Relaxed surfaces of Zr4GeN2 (Cmcm)

Miller indices refer to the conventional cell with roughly a = 3.5 Å, b = 11.0 Å, c = 11.5 Å. A slab's termination, or an adsorbate's site, needn't be the most stable one. Unless it was free, the lattice is the bulk crystal's, which may come from another functional.

A (130) slab with Ge3Zr4 beyond the crystal's formula (Ge12N18Zr40), relaxed in r2SCAN:
70
Lattice="7.5578 0 0 0 11.4669 0 0 0 28.4301" pbc="T T F"
Ge 4.238 8.465 8.132
Ge 2.876 0.954 8.469
Zr 6.823 8.505 8.574
Zr 1.901 10.044 8.662
Zr 2.031 6.981 8.79
N 7.361 6.44 9.019
N 7.331 10.642 8.995
Zr 5.192 11.283 9.283
N 2.785 5.093 9.426
Zr 5.076 5.835 9.377
Ge 5.991 2.896 9.61
Zr 0.511 1.176 9.702
Zr 0.618 4.543 9.78
Zr 3.361 3.095 9.887
Ge 1.925 8.588 10.94
Zr 4.579 8.594 10.959
Zr 7.276 6.972 11.276
Zr 7.272 10.209 11.262
N 5.01 10.743 11.445
N 5.023 6.454 11.491
Zr 2.76 11.445 11.718
Zr 2.753 5.748 11.765
N 0.508 0.723 11.93
N 0.504 4.998 11.97
Zr 5.841 1.253 12.15
Zr 5.847 4.468 12.186
Zr 1.015 2.845 12.354
Ge 3.668 2.85 12.523
Ge 7.121 8.603 13.455
Zr 2.23 8.613 13.563
Zr 4.925 6.956 13.688
Zr 4.917 10.249 13.675
N 2.683 6.467 14.006
N 2.681 10.754 13.989
Zr 0.42 0 14.215
Zr 0.42 5.733 14.215
N 5.718 0.712 14.441
N 5.716 5 14.424
Zr 3.473 4.511 14.742
Zr 3.481 1.218 14.755
Zr 6.169 2.854 14.867
Ge 1.278 2.864 14.975
Ge 4.73 8.617 15.907
Zr 7.384 8.622 16.076
Zr 2.552 6.999 16.244
Zr 2.557 10.214 16.28
N 0.336 6.469 16.46
N 0.333 10.744 16.5
Zr 5.639 0.021 16.712
Zr 5.645 5.719 16.665
N 3.375 5.013 16.939
N 3.388 0.724 16.986
Zr 1.127 1.258 17.168
Zr 1.122 4.495 17.154
Zr 3.819 2.873 17.471
Ge 6.473 2.879 17.49
Zr 5.038 8.372 18.543
Zr 0.223 6.923 18.65
Zr 0.33 10.291 18.728
Ge 2.408 8.571 18.82
N 5.614 6.374 19.004
Zr 3.207 0.184 19.147
Zr 3.322 5.632 19.053
N 1.067 0.825 19.435
N 1.038 5.027 19.411
Zr 6.368 4.486 19.64
Zr 6.497 1.423 19.768
Zr 1.576 2.962 19.856
Ge 5.522 10.513 19.961
Ge 4.161 3.002 20.298

A (130) slab with GeZr4 beyond the crystal's formula (Ge10N18Zr40), relaxed in r2SCAN:
68
Lattice="7.5578 0 0 0 11.4669 0 0 0 26.7235" pbc="T T F"
Ge 7.139 8.442 7.212
Zr 2.203 8.539 7.799
Zr 5.108 10.17 7.817
Zr 4.916 6.953 7.947
N 2.667 6.474 8.151
N 5.597 0.741 8.539
Zr 0.328 5.81 8.505
N 5.593 5.011 8.567
Zr 0.16 11.445 8.554
Ge 1.193 2.86 8.661
Zr 3.479 1.239 8.934
Zr 3.409 4.503 8.931
Zr 6.086 2.892 8.981
Ge 4.651 8.662 9.991
Zr 7.368 8.613 10.069
Zr 2.523 6.949 10.413
Zr 2.468 10.282 10.401
N 0.258 6.442 10.618
N 0.224 10.761 10.652
Zr 5.557 0.02 10.88
Zr 5.575 5.716 10.893
N 3.313 0.747 11.129
N 3.313 4.978 11.114
Zr 1.105 1.275 11.318
Zr 1.1 4.464 11.34
Zr 3.832 2.86 11.56
Ge 6.475 2.877 11.641
Ge 2.34 8.614 12.547
Zr 5.013 8.6 12.667
Zr 0.149 6.955 12.823
Zr 0.129 10.247 12.82
N 5.475 6.464 13.14
N 5.468 10.739 13.148
Zr 3.22 0 13.362
Zr 3.22 5.733 13.362
N 0.971 0.728 13.576
N 0.964 5.003 13.584
Zr 6.31 1.22 13.904
Zr 6.291 4.512 13.9
Zr 1.427 2.867 14.057
Ge 4.1 2.853 14.177
Ge 7.522 8.59 15.083
Zr 2.608 8.607 15.163
Zr 5.339 7.003 15.383
Zr 5.335 10.192 15.405
N 3.126 6.489 15.609
N 3.126 10.72 15.594
Zr 0.865 5.751 15.83
Zr 0.882 11.447 15.844
N 6.216 0.706 16.071
N 6.182 5.025 16.106
Zr 3.972 1.185 16.322
Zr 3.917 4.517 16.311
Ge 1.788 2.805 16.733
Zr 6.63 2.854 16.654
Zr 0.354 8.575 17.743
Zr 3.031 6.964 17.792
Zr 2.961 10.228 17.789
Ge 5.247 8.607 18.063
Zr 6.279 0.022 18.17
Zr 6.112 5.657 18.218
N 0.847 6.456 18.157
N 0.843 10.726 18.184
N 3.773 4.993 18.573
Zr 1.524 4.514 18.777
Zr 1.332 1.297 18.907
Zr 4.237 2.928 18.925
Ge 6.858 3.025 19.511
